Relaxed structures from a DFT study of RhI adsorbed on Rh(111)

They can include metastable forms and reference structures, such as a clean host or a free molecule. Learned potentials proposed many of the starting structures, and made any amorphous part.

A slab (IRh65), relaxed in rev-vdW-DF2 with the first 32 atoms held:
66
Lattice="10.7803 0 0 -5.3901 9.336 0 0 0 22.5" pbc="T T F"
Rh 0 1.556 6
Rh 2.695 1.556 6
Rh 5.39 1.556 6
Rh 8.085 1.556 6
Rh -1.347 3.89 6
Rh 1.347 3.89 6
Rh 4.043 3.89 6
Rh 6.738 3.89 6
Rh -2.695 6.224 6
Rh 0 6.224 6
Rh 2.695 6.224 6
Rh 5.39 6.224 6
Rh -4.043 8.558 6
Rh -1.348 8.558 6
Rh 1.348 8.558 6
Rh 4.043 8.558 6
Rh 1.347 0.778 8.2
Rh 4.043 0.778 8.2
Rh 6.738 0.778 8.2
Rh 9.433 0.778 8.2
Rh 0 3.112 8.2
Rh 2.695 3.112 8.2
Rh 5.39 3.112 8.2
Rh 8.085 3.112 8.2
Rh -1.347 5.446 8.2
Rh 1.347 5.446 8.2
Rh 4.043 5.446 8.2
Rh 6.738 5.446 8.2
Rh -2.695 7.78 8.2
Rh 0 7.78 8.2
Rh 2.695 7.78 8.2
Rh 5.39 7.78 8.2
Rh 2.69 0.003 10.364
Rh 5.387 0.009 10.366
Rh 8.089 0.01 10.378
Rh 10.773 0.005 10.366
Rh -1.347 2.334 10.361
Rh 1.34 2.338 10.366
Rh 4.041 2.337 10.37
Rh 6.742 2.346 10.385
Rh -0.007 4.66 10.378
Rh 2.692 4.668 10.365
Rh 5.396 4.665 10.377
Rh 8.077 4.658 10.385
Rh -1.357 7.001 10.366
Rh 1.34 7.006 10.362
Rh 4.041 7.004 10.365
Rh 6.735 7.002 10.37
Rh 5.367 1.549 12.538
Rh 8.032 1.507 12.543
Rh 2.691 1.561 12.537
Rh 1.348 3.894 12.542
Rh 4.014 3.9 12.533
Rh -1.332 3.96 12.543
Rh -2.7 6.247 12.538
Rh -0.002 6.235 12.531
Rh 2.686 6.229 12.531
Rh 5.368 6.244 12.533
Rh -4.049 8.559 12.537
Rh -1.353 8.561 12.531
Rh 1.337 8.554 12.531
Rh 4.039 8.555 12.542
Rh 0.062 1.52 12.574
Rh 6.702 3.911 12.6
Rh 9.302 2.41 14.456
I 7.133 3.662 15.195

A slab (IRh65), relaxed in rev-vdW-DF2 with the first 32 atoms held:
66
Lattice="10.7803 0 0 -5.3901 9.336 0 0 0 22.5" pbc="T T F"
Rh 0 1.556 6
Rh 2.695 1.556 6
Rh 5.39 1.556 6
Rh 8.085 1.556 6
Rh -1.347 3.89 6
Rh 1.347 3.89 6
Rh 4.043 3.89 6
Rh 6.738 3.89 6
Rh -2.695 6.224 6
Rh 0 6.224 6
Rh 2.695 6.224 6
Rh 5.39 6.224 6
Rh -4.043 8.558 6
Rh -1.348 8.558 6
Rh 1.348 8.558 6
Rh 4.043 8.558 6
Rh 1.347 0.778 8.2
Rh 4.043 0.778 8.2
Rh 6.738 0.778 8.2
Rh 9.433 0.778 8.2
Rh 0 3.112 8.2
Rh 2.695 3.112 8.2
Rh 5.39 3.112 8.2
Rh 8.085 3.112 8.2
Rh -1.347 5.446 8.2
Rh 1.347 5.446 8.2
Rh 4.043 5.446 8.2
Rh 6.738 5.446 8.2
Rh -2.695 7.78 8.2
Rh 0 7.78 8.2
Rh 2.695 7.78 8.2
Rh 5.39 7.78 8.2
Rh -0.004 0.009 10.365
Rh 2.691 0.004 10.37
Rh 5.388 0.003 10.368
Rh 8.088 0 10.371
Rh 1.34 2.335 10.368
Rh 4.026 2.332 10.386
Rh 6.733 2.337 10.363
Rh 9.432 2.332 10.366
Rh 0.009 4.665 10.377
Rh 2.691 4.665 10.38
Rh 5.372 4.666 10.383
Rh 8.082 4.671 10.359
Rh -4.049 7.011 10.368
Rh -1.347 7.003 10.362
Rh 1.35 7.004 10.365
Rh 4.038 7.008 10.376
Rh 5.419 1.55 12.53
Rh 8.081 1.569 12.531
Rh -1.373 3.905 12.527
Rh 6.738 3.897 12.529
Rh -2.698 6.224 12.529
Rh -0.005 6.242 12.528
Rh 5.398 6.238 12.532
Rh 2.702 6.259 12.539
Rh -1.321 8.542 12.537
Rh 1.357 8.564 12.534
Rh 2.711 1.496 12.569
Rh -0.051 1.6 12.557
Rh 1.305 3.949 12.573
Rh 4.071 3.906 12.578
Rh -4.007 8.518 12.557
Rh 4.057 8.574 12.562
Rh 1.079 0.693 14.543
I 2.46 2.977 14.782

A slab (IRh65), relaxed in rev-vdW-DF2 with the first 32 atoms held:
66
Lattice="10.7803 0 0 -5.3901 9.336 0 0 0 22.5" pbc="T T F"
Rh 0 1.556 6
Rh 2.695 1.556 6
Rh 5.39 1.556 6
Rh 8.085 1.556 6
Rh -1.347 3.89 6
Rh 1.347 3.89 6
Rh 4.043 3.89 6
Rh 6.738 3.89 6
Rh -2.695 6.224 6
Rh 0 6.224 6
Rh 2.695 6.224 6
Rh 5.39 6.224 6
Rh -4.043 8.558 6
Rh -1.348 8.558 6
Rh 1.348 8.558 6
Rh 4.043 8.558 6
Rh 1.347 0.778 8.2
Rh 4.043 0.778 8.2
Rh 6.738 0.778 8.2
Rh 9.433 0.778 8.2
Rh 0 3.112 8.2
Rh 2.695 3.112 8.2
Rh 5.39 3.112 8.2
Rh 8.085 3.112 8.2
Rh -1.347 5.446 8.2
Rh 1.347 5.446 8.2
Rh 4.043 5.446 8.2
Rh 6.738 5.446 8.2
Rh -2.695 7.78 8.2
Rh 0 7.78 8.2
Rh 2.695 7.78 8.2
Rh 5.39 7.78 8.2
Rh 5.38 0.001 10.356
Rh 1.351 2.329 10.375
Rh 4.026 2.331 10.371
Rh 6.73 2.328 10.375
Rh 9.429 2.329 10.368
Rh -2.7 4.676 10.362
Rh -0.006 4.67 10.363
Rh 2.689 4.672 10.364
Rh 5.386 4.673 10.361
Rh -4.045 7.013 10.373
Rh -1.352 7.016 10.379
Rh 1.339 7.001 10.357
Rh 4.04 7.006 10.364
Rh -5.387 9.332 10.378
Rh -2.69 9.334 10.382
Rh 2.682 9.335 10.38
Rh -0.033 1.572 12.531
Rh 5.387 1.661 12.52
Rh -1.359 3.89 12.53
Rh 1.331 3.903 12.529
Rh 4.031 3.925 12.526
Rh 6.741 3.913 12.532
Rh -2.698 6.215 12.527
Rh 0.005 6.206 12.529
Rh 2.691 6.225 12.53
Rh 5.384 6.23 12.531
Rh 1.402 8.521 12.548
Rh 4.048 8.559 12.542
Rh 8.059 1.547 12.575
Rh 2.658 1.599 12.582
Rh -1.299 8.529 12.607
Rh -4.062 8.555 12.575
Rh 5.75 0.293 14.512
I 3.088 0.221 14.839

A slab (IRh65), relaxed in rev-vdW-DF2 with the first 32 atoms held:
66
Lattice="10.7803 0 0 -5.3901 9.336 0 0 0 22.5" pbc="T T F"
Rh 0 1.556 6
Rh 2.695 1.556 6
Rh 5.39 1.556 6
Rh 8.085 1.556 6
Rh -1.347 3.89 6
Rh 1.347 3.89 6
Rh 4.043 3.89 6
Rh 6.738 3.89 6
Rh -2.695 6.224 6
Rh 0 6.224 6
Rh 2.695 6.224 6
Rh 5.39 6.224 6
Rh -4.043 8.558 6
Rh -1.348 8.558 6
Rh 1.348 8.558 6
Rh 4.043 8.558 6
Rh 1.347 0.778 8.2
Rh 4.043 0.778 8.2
Rh 6.738 0.778 8.2
Rh 9.433 0.778 8.2
Rh 0 3.112 8.2
Rh 2.695 3.112 8.2
Rh 5.39 3.112 8.2
Rh 8.085 3.112 8.2
Rh -1.347 5.446 8.2
Rh 1.347 5.446 8.2
Rh 4.043 5.446 8.2
Rh 6.738 5.446 8.2
Rh -2.695 7.78 8.2
Rh 0 7.78 8.2
Rh 2.695 7.78 8.2
Rh 5.39 7.78 8.2
Rh -0.007 0.01 10.367
Rh 2.69 0.014 10.382
Rh 5.387 0.008 10.367
Rh 8.079 0.01 10.371
Rh 1.345 2.339 10.38
Rh 4.037 2.336 10.365
Rh 6.727 2.335 10.363
Rh 9.424 2.334 10.372
Rh 0.009 4.66 10.382
Rh 2.7 4.662 10.384
Rh 5.384 4.668 10.37
Rh 8.078 4.665 10.368
Rh -1.353 7.003 10.359
Rh 1.343 7.006 10.362
Rh 4.037 7.007 10.367
Rh 6.731 7.009 10.362
Rh -0.045 1.557 12.538
Rh -1.369 3.902 12.535
Rh -2.702 6.231 12.528
Rh -0.013 6.235 12.53
Rh 2.68 6.264 12.53
Rh 5.381 6.265 12.537
Rh -1.351 8.545 12.525
Rh -4.058 8.554 12.527
Rh 1.332 8.56 12.532
Rh 4.026 8.573 12.534
Rh 2.655 1.511 12.567
Rh 5.375 1.51 12.555
Rh 8.061 1.574 12.563
Rh 1.305 3.92 12.587
Rh 4.076 3.939 12.562
Rh 6.748 3.942 12.558
Rh 5.559 2.954 14.546
I 2.888 3.007 14.778
